Trigonal CrHfF6 from first principles

This crystal was built from MnHfF6 (R-3; itself a constructed crystal) by replacing Mn by Cr.

Method
PBEsol: plane-wave DFT (ABINIT), gave the structure
MACE-MPA-0: machine-learned potential, relaxed for itself

Computing times, on virtual CPUs of a shared Intel Xeon server
Method | k-points | One run
PBEsol (ABINIT) | 8×8×8 | 20 min on 16 CPUs
r2SCAN (GPAW) | 8×8×8 | not given
TM (VASP) | 8×8×8 | not given
HSE06 (VASP) | 5×5×5 | not given
MACE-MPA-0 | n/a | under 1 s on 1 CPU
PBEsol+DMFT (w2dynamics) | 8×8×8 | not given
One run is the wall time to compute the 8-atom cell from scratch, at fixed geometry with those k-points, plus any analysis of its bands, orbitals and charges, which differs between methods. DMFT's k-points and times are for primitive cells, which can have fewer atoms, and one run covers its bands and all the iterations of its loop.

A machine-learned potential finds that this structure, once disturbed, distorts and gains at least 10 meV per atom. PBEsol often misses the gap of magnetic compounds like this one. The density of states is a broadened average over interpolated bands, and can be 20% or more from the value at the Fermi level itself. The spins were started parallel, and another order may lie lower.

Properties
Method | Formation energy (eV/atom) | Spin moment per atom (μB) | Volume per atom (Å³) | Density of states at E_F (states/eV per atom)
PBEsol | −3.229 | 0.50 | 16.62 | 0.53
MACE-MPA-0 | n/a | n/a | 17.65 | n/a

It has no band gap in PBEsol, and the states at the Fermi level are mainly Cr d. Dynamical mean-field theory (PBEsol+DMFT in w2dynamics; U = 5.7 eV and J = 0.7 eV on Cr d; a static U of 12 eV on F p) describes the paramagnet at 600 K. Such results depend on U and J, and a gap is typically 0.6 eV off. The paramagnet is an insulator, whose states are 89% Cr d just below the gap and 11% just above. It has a gap of about 3.1 eV and unscreened d moments of up to 3.9 μB.

Stability
At 0 K, MACE-MPA-0 finds it unstable against strain.

Structure
The crystal is trigonal (R-3). Its primitive cell in JSON:
{"lattice_angstrom": [[2.8624, 1.6526, 4.6844], [-2.8624, 1.6526, 4.6844], [0.0, -3.3053, 4.6844]], "species": ["F", "F", "F", "F", "F", "F", "Cr", "Hf"], "fractional": [[0.2358, 0.2739, 0.7452], [0.7642, 0.7261, 0.2548], [0.2739, 0.7452, 0.2358], [0.7261, 0.2548, 0.7642], [0.7452, 0.2358, 0.2739], [0.2548, 0.7642, 0.7261], [0.0, 0.0, 0.0], [0.5, 0.5, 0.5]]}